Relaxed surfaces of Cs2SnSSe2 (C2/m)

Miller indices refer to the conventional cell with roughly a = 14.3 Å, b = 7.4 Å, c = 10.3 Å, beta = 123.8°. A slab's termination, or an adsorbate's site, needn't be the most stable one. Unless it was free, the lattice is the bulk crystal's, which may come from another functional.

A (11-1) slab (8 Cs, 4 S, 8 Se and 4 Sn atoms), relaxed in r2SCAN+rVV10:
24
Lattice="8.0261 0 0 0.4632 9.4535 0 0 0 26.7726" pbc="T T F"
Cs 1.885 6.118 8.425
Se 4.356 3.498 8.566
Se 5.777 7.442 8.699
Cs 7.111 1.27 9.135
Sn 5.683 5.103 9.868
S 2.302 9.001 10.236
S 7.798 4.408 10.645
Sn 4.483 8.339 10.786
Cs 2.534 2.638 11.716
Se 4.322 5.986 11.925
Se 5.391 0.391 12.189
Cs 0.361 7.27 12.75
Cs 6.383 3.449 14.022
Se 0.889 0.874 14.583
Se 2.422 4.733 14.848
Cs 4.21 8.081 15.056
Sn 2.261 2.38 15.986
S 6.972 6.311 16.128
S 4.442 1.718 16.537
Sn 1.061 5.616 16.905
Cs 7.659 9.449 17.638
Se 0.967 3.277 18.074
Se 2.388 7.222 18.207
Cs 4.859 4.601 18.348

A (110) slab (8 Cs, 4 S, 8 Se and 4 Sn atoms), relaxed in r2SCAN+rVV10:
24
Lattice="8.0261 0 0 -2.9483 8.9939 0 0 0 27.9315" pbc="T T F"
Cs 5.493 4.658 8.349
S 5.311 1.326 8.895
Se -1.993 8.386 9.219
Sn 7.413 1.401 9.9
Se 0.583 3.572 9.905
Cs 1.584 7.134 9.96
Se 4.299 5.414 11.631
Sn -2.387 7.502 11.635
Cs 3.226 1.919 11.911
Se 7.121 0.514 12.369
S -0.375 7.524 12.85
Cs -0.838 4.064 13.372
Cs 2.504 6.856 14.559
S 2.041 3.396 15.081
Se 5.52 1.412 15.563
Cs 1.388 0.007 16.021
Sn 4.053 3.418 16.297
Se 5.393 5.506 16.301
Sn 5.228 0.525 18.032
Cs 0.082 3.786 17.972
Se 1.083 7.348 18.026
Se 3.659 2.534 18.712
S 7.33 0.6 19.036
Cs 4.2 6.262 19.583

A (001) slab (8 Cs, 4 S, 8 Se and 4 Sn atoms), relaxed in r2SCAN+rVV10:
24
Lattice="7.4001 0 0 -3.7001 7.1223 0 0 0 32.2256" pbc="T T F"
Se 0 4.875 8.147
Cs 3.7 4.549 8.541
S 3.7 1.545 9.919
Sn 0 6.338 10.117
Cs 0 1.943 10.439
Se -1.924 5.646 11.767
Se 1.924 5.646 11.767
Cs 3.7 2.427 13.327
Sn 0 5.047 13.426
S 0 2.732 13.806
Cs 3.7 6.664 14.967
Se 0 6.544 15.39
Se 3.7 3.5 16.836
Cs 0 3.38 17.258
S 0 0.189 18.42
Sn 3.7 4.996 18.799
Cs 3.7 0.494 18.898
Se -1.776 4.398 20.458
Se 1.776 4.398 20.458
Cs 0 0.979 21.787
Sn 3.7 3.706 22.109
S 3.7 1.376 22.306
Cs 0 5.495 23.685
Se 3.7 5.168 24.079

A (20-1) slab (8 Cs, 4 S, 8 Se and 4 Sn atoms), relaxed in r2SCAN+rVV10:
24
Lattice="7.4001 0 0 -3.7001 8.7116 0 0 0 29.4806" pbc="T T F"
S 3.7 6.354 8.541
Cs 0 6.753 8.557
Cs 3.7 3.021 9.632
Se 0 3.434 9.812
Sn 3.7 6.989 10.786
Se -1.776 8.7 11.297
Se 1.776 8.7 11.297
Sn 0 1.728 11.592
Se 3.7 5.227 12.529
Cs 0 5.705 12.745
S 0 2.405 13.837
Cs 3.7 2.021 14.326
Cs 3.7 7.835 15.155
S 0 7.451 15.643
Cs 0 4.151 16.736
Se 3.7 4.63 16.951
Sn 0 8.129 17.889
Se 1.776 1.157 18.184
Se 5.624 1.157 18.184
Sn 3.7 2.868 18.694
Se 0 6.422 19.669
Cs 3.7 6.835 19.848
Cs 0 3.103 20.923
S 3.7 3.503 20.939

A (11-2) slab (12 Cs, 6 S, 12 Se and 6 Sn atoms), relaxed in r2SCAN+rVV10 with the first 14 atoms held:
36
Lattice="8.0261 0 0 3.8747 13.5681 0 0 0 30.7904" pbc="T T F"
Cs 1.7 3.83 13.141
Cs 3.841 8.067 13.488
Sn 5.659 2.132 14.313
Se 5.963 4.726 14.315
Se 9.22 10.491 14.277
Cs 6.379 12.769 14.729
S 7.72 1.111 14.756
S 2.435 5.706 16.034
Cs 7.651 7.616 16.061
Se 4.192 2.09 16.475
Sn 4.497 4.685 16.477
Se 4.81 9.894 16.513
Cs 10.189 12.318 17.302
Cs 8.455 2.987 17.65
Se 7.755 6.279 8.264
Cs 5.201 8.661 9.214
Sn 9.072 7.146 10.121
Se 9.318 9.765 10.105
Cs 5.786 4.308 10.51
S 3.097 6.152 10.695
Cs 10.965 12.555 11.926
S 5.792 10.712 11.961
Se 4.403 1.401 12.321
Se 7.596 7.162 12.317
Sn 7.906 9.752 12.299
Se 5.752 5.415 18.469
Sn 6.124 10.633 18.491
Se 6.434 13.222 18.473
S 8.239 9.672 18.829
Cs 3.065 7.83 18.865
S 7.059 0.665 20.095
Cs 4.37 2.508 20.28
Se 4.712 10.619 20.685
Sn 4.958 13.239 20.67
Cs 8.829 11.723 21.577
Se 2.401 0.537 22.526

A (22-1) slab (16 Cs, 8 S, 16 Se and 8 Sn atoms), relaxed in r2SCAN+rVV10:
48
Lattice="8.0261 0 0 -2.4852 17.245 0 0 0 29.9234" pbc="T T F"
Cs 1.791 7.154 8.319
Se 6.128 8.615 8.298
S 2.441 10.414 8.865
Se 4.381 4.846 9.354
Cs 2.555 13.673 9.469
Sn 4.585 10.13 9.749
Sn 5.739 6.768 10.077
Se 5.718 12.185 10.567
Cs 7.019 2.852 10.752
S -0.229 6.248 11.124
Se 2.88 16.776 11.6
Se 4.389 8.338 11.679
Cs 0.3 9.759 11.704
Cs -1.327 15.395 11.906
S 1.808 1.567 12.257
Cs 2.573 5.029 12.6
Se 1.343 13.117 12.806
Sn 3.928 1.135 13.136
Sn 2.657 15.064 13.576
Cs 4.289 11.286 13.879
Se 5.317 3.007 13.954
Cs 6.375 6.505 14.525
S 4.698 14.724 14.674
Se 2.64 8.036 14.889
Se 1.155 16.602 15.035
S -0.903 9.915 15.249
Cs -0.094 0.888 15.398
Se 0.964 4.387 15.97
Cs -0.494 13.352 16.044
Sn 1.139 9.574 16.347
Sn 2.352 6.258 16.787
Se 2.453 11.522 17.118
Cs 3.708 2.365 17.324
S 4.472 5.827 17.667
Cs 5.122 9.244 18.018
Cs 3.496 14.88 18.219
Se -0.593 16.301 18.245
Se 0.915 7.863 18.323
S 6.51 1.145 18.8
Cs 7.288 4.541 19.171
Se 6.103 12.454 19.357
Sn 0.542 0.625 19.847
Sn -0.789 14.508 20.175
Cs 1.24 10.965 20.455
Se 1.899 2.547 20.57
S 1.355 14.224 21.059
Cs 4.49 0.24 21.605
Se 5.694 16.024 21.625

A (13-1) slab (20 Cs, 10 S, 20 Se and 10 Sn atoms), relaxed in r2SCAN+rVV10 with the first 24 atoms held:
60
Lattice="12.1064 0 0 2.9352 15.6199 0 0 0 29.6972" pbc="T T F"
Sn 8.398 8.75 12.616
S 13.509 8.797 12.628
Se 5.014 2.74 12.983
Cs 4.507 10.14 12.955
Se 8.034 11.122 13.195
Cs 11.658 11.713 13.339
Cs 6.319 14.268 13.962
Se 9.943 14.859 14.106
Cs 10.535 0.221 14.345
Se 10.028 7.621 14.318
S 1.533 1.564 14.673
Sn 6.644 1.611 14.684
Sn 3.384 2.959 15.013
S 8.495 3.006 15.024
Cs 11.599 4.349 15.352
Se 2.935 12.569 15.38
Se 3.02 5.332 15.591
Cs 6.644 5.922 15.735
Cs 13.411 8.477 16.358
Se 4.929 9.068 16.502
Se 5.014 1.83 16.714
Cs 8.456 10.05 16.742
Sn 4.565 11.44 17.081
S 11.56 11.393 17.069
Se 2.709 14.371 8.229
Se 4.742 10.802 9.347
Cs 13.311 10.433 9.403
Cs 8.194 11.637 9.578
Sn 4.344 13.181 9.851
S 11.283 13.121 9.999
Sn 13.154 14.539 10.198
S 6.244 14.485 10.343
Cs 6.371 0.205 10.627
Se 10.001 8.443 10.566
Se 9.765 1.263 10.876
Cs 1.212 1.596 11.005
Cs 8.6 4.555 11.747
Se 12.15 5.028 11.755
Se 2.702 13.419 11.903
Cs 3.468 6.053 12.054
Sn 11.658 7.392 12.276
S 6.546 7.33 12.41
S 6.417 12.86 17.287
Sn 13.412 12.798 17.422
Cs 9.495 14.137 17.643
Se 10.261 6.771 17.794
Cs 1.428 0.015 17.95
Se 12.919 15.163 17.942
Cs 8.816 2.974 18.692
Se 12.369 3.308 18.821
Cs 3.657 4.365 19.071
Se 2.962 11.747 19.132
S 6.719 5.705 19.355
Sn 11.915 5.651 19.499
S 1.68 7.069 19.698
Sn 8.619 7.009 19.846
Cs 4.769 8.553 20.12
Se 8.221 9.388 20.35
Cs 11.759 9.757 20.294
Se 10.254 5.819 21.468

A (021) slab (16 Cs, 8 S, 16 Se and 8 Sn atoms), relaxed in r2SCAN+rVV10 with the first 18 atoms held:
48
Lattice="9.4648 0 0 2.1074 14.0878 0 0 0 30.8587" pbc="T T F"
S 3.967 5.013 12.959
Sn 4.587 7.269 13.079
Cs 5.4 11.658 13.146
Cs 6.958 3.728 14.314
Sn 7.771 8.117 14.381
S 8.391 10.373 14.501
Cs 9.978 13.338 14.987
Se 9.349 6.386 15.162
Se 4.43 0.753 15.365
Se 5.428 7.805 15.494
Se 0.509 2.172 15.696
Cs 1.987 9.308 15.871
S 3.574 12.274 16.358
Sn 2.087 0.442 16.478
Cs 2.9 4.831 16.545
Cs 6.565 10.988 17.713
Sn 5.271 1.289 17.779
S 5.891 3.545 17.9
Cs 3.48 12.984 8.372
Se 7.399 0.451 8.599
Se 3.415 1.729 8.941
Sn 5.036 0.01 9.646
S 6.463 11.867 9.627
Cs 5.831 4.132 9.994
Sn 8.215 0.902 11.013
Cs 9.33 10.748 11.145
S 8.83 3.142 11.332
Cs 10.357 6.08 11.708
Se 2.41 13.222 11.802
Se 6.94 7.592 11.952
Se 5.878 0.553 12.1
Se 2.983 8.973 12.298
Cs 2.429 1.986 12.495
Cs 7.429 6.572 18.364
Se 8.982 13.673 18.561
Se 3.98 8.006 18.759
Se 2.918 0.967 18.906
Se 9.555 9.425 19.056
Cs 8.965 2.479 19.15
S 1.028 5.416 19.526
Cs 2.635 11.899 19.713
Sn 1.643 7.657 19.846
Cs 4.027 4.427 20.865
Sn 4.822 8.549 21.213
S 5.502 10.78 21.232
Se 6.443 6.83 21.918
Se 2.459 8.107 22.26
Cs 8.486 9.662 22.487

A (010) slab (12 Cs, 6 S, 12 Se and 6 Sn atoms), relaxed in r2SCAN+rVV10:
36
Lattice="10.3283 0 0 2.4365 11.8587 0 0 0 27.6206" pbc="T T F"
Se 0 0 8.194
Sn 0.995 1.484 10.061
Sn 11.77 10.375 10.061
Se 3.472 1.456 10.16
Cs 7.113 2.082 10.241
S 10.295 3.593 10.22
Cs 3.152 4.987 10.187
Cs 9.612 6.872 10.187
S 2.469 8.266 10.22
Cs 5.652 9.777 10.241
Se 9.292 10.403 10.16
Se 6.382 5.929 11.874
Se 0 0 11.993
Cs 3.133 0.991 13.81
S 6.405 2.363 13.81
Cs 9.765 3.495 13.81
Sn 5.38 4.467 13.81
Se 2.925 4.662 13.81
Se 9.84 7.197 13.81
Sn 7.384 7.392 13.81
Cs 3 8.363 13.81
S 6.36 9.496 13.81
Cs 9.632 10.867 13.81
Se 0 0 15.627
Se 6.382 5.929 15.746
Cs 7.113 2.082 17.379
S 10.295 3.593 17.401
Cs 3.152 4.987 17.433
Cs 9.612 6.872 17.433
S 2.469 8.266 17.401
Cs 5.652 9.777 17.379
Se 3.472 1.456 17.46
Se 9.292 10.403 17.46
Sn 0.995 1.484 17.56
Sn 11.77 10.375 17.56
Se 0 0 19.427

A (100) slab (8 Cs, 4 S, 8 Se and 4 Sn atoms), relaxed in r2SCAN+rVV10 with the first 8 atoms held:
24
Lattice="7.4001 0 0 0 10.3283 0 0 0 28.2387" pbc="T T F"
Sn 3.7 5.375 12.662
Se 3.7 2.91 12.797
Cs 0 3.192 13.171
Se 1.78 6.382 14.119
Se 5.62 6.382 14.119
Cs 0 9.572 15.068
Se 3.7 9.855 15.441
Sn 3.7 7.39 15.576
Se 5.148 10.171 8.539
Cs 3.481 3.27 9.013
Se 7.244 3.448 9.501
Sn 6.748 1.084 9.845
Cs 7.154 7.072 10.398
S 3.596 6.377 10.552
S 0.221 10.316 11.709
Cs 3.68 9.61 11.887
Cs 3.72 3.154 16.352
S 7.179 2.449 16.53
S 3.804 6.388 17.687
Cs 0.246 5.693 17.841
Sn 0.652 1.352 18.394
Se 0.156 9.317 18.737
Cs 3.919 9.495 19.226
Se 2.252 2.594 19.7

A (31-1) slab (12 Cs, 6 S, 12 Se and 6 Sn atoms), relaxed in r2SCAN+rVV10 with the first 14 atoms held:
36
Lattice="9.4648 0 0 -4.0717 12.0356 0 0 0 29.6961" pbc="T T F"
Cs -1.299 4.573 12.342
Cs 4.192 0.956 13.376
S 3.181 11.265 13.55
Se 2.142 4.094 13.816
Cs 6.172 9.434 13.919
Sn 4.485 5.203 14.143
Se -0.277 7.436 14.502
Se 6.063 3.621 15.194
Sn 1.301 5.855 15.553
Cs -0.386 1.623 15.777
Se 3.644 6.963 15.88
S -1.467 11.828 16.147
Cs 1.594 10.102 16.32
Cs 7.085 6.484 17.354
S 2.278 0.89 8.276
Cs 1.26 11.425 8.356
Se 4.637 10.512 9.891
Sn -2.455 11.652 10.102
Cs 3.253 3.616 10.205
Se 6.361 1.96 10.593
Se -0.809 10.102 11.119
Sn 7.915 0.293 11.556
Se 0.797 1.294 11.997
Cs 2.231 8.335 12.046
S 5.072 6.248 12.139
Cs 3.555 2.722 17.65
S 0.714 4.81 17.558
Se 4.988 9.763 17.699
Sn -2.13 10.764 18.14
Se 6.595 0.955 18.578
Se -0.575 9.097 19.103
Cs 2.533 7.442 19.491
Sn 4.169 11.441 19.594
Se 1.149 0.546 19.805
Cs 0.454 11.668 21.34
S 3.507 10.168 21.42

A (130) slab (20 Cs, 10 S, 20 Se and 10 Sn atoms), relaxed in r2SCAN+rVV10 with the first 24 atoms held:
60
Lattice="10.3283 0 0 -1.5094 18.1688 0 0 0 29.8" pbc="T T F"
Sn 5.375 6.639 12.782
Se 2.91 6.771 12.754
Cs 9.721 5.764 12.964
Se 2.437 14.233 13.02
S 6.408 4.581 13.21
Cs 3.19 3.189 13.499
Cs 7.138 1.332 13.886
S 2.41 18.109 14.175
Se 6.382 8.457 14.365
Cs -0.902 16.925 14.421
Se 5.909 15.919 14.631
Sn 3.444 16.051 14.603
Sn 1.429 13.198 15.197
Se -1.036 13.33 15.169
Se 0 2.623 15.435
Cs 5.775 12.323 15.379
S 2.463 11.14 15.625
Cs -0.756 9.748 15.914
Cs 3.192 7.89 16.301
S -0.026 6.499 16.59
Cs 6.99 5.315 16.836
Se 2.437 15.015 16.78
Se 3.473 4.308 17.046
Sn 1.008 4.441 17.018
Se 0.078 1.083 8.234
Cs 2.792 6.582 9.206
S -0.187 5.05 9.48
Sn 0.925 3.016 9.745
Cs 7.002 3.656 9.744
Se 3.407 3.133 9.819
Sn 9.357 0.042 10.349
Se 6.876 0.101 10.416
Se 6.294 7.688 10.586
Cs 1.669 17.814 10.555
S 8.865 16.159 10.929
Cs 5.689 14.829 11.166
Cs -0.766 12.926 11.557
S 6.4 11.58 11.853
Se 0.036 1.856 11.95
Sn 7.401 9.469 12.143
Se -0.456 9.376 12.178
Cs 3.199 10.282 12.316
Cs 3.184 0.798 17.484
Se 6.838 1.704 17.622
Sn 9.309 1.611 17.657
Se 6.346 9.224 17.85
S 8.802 17.668 17.947
Cs 5.639 16.322 18.243
Cs -0.816 14.419 18.634
S 6.336 13.089 18.871
Se 0.089 3.391 19.214
Cs 3.204 11.434 19.245
Se -0.494 10.978 19.384
Sn 7.353 11.038 19.451
Se 2.975 7.946 19.981
Cs 9.709 7.424 20.056
Sn 5.457 8.064 20.055
S 6.57 6.03 20.32
Cs 3.59 4.498 20.594
Se 6.305 9.997 21.566
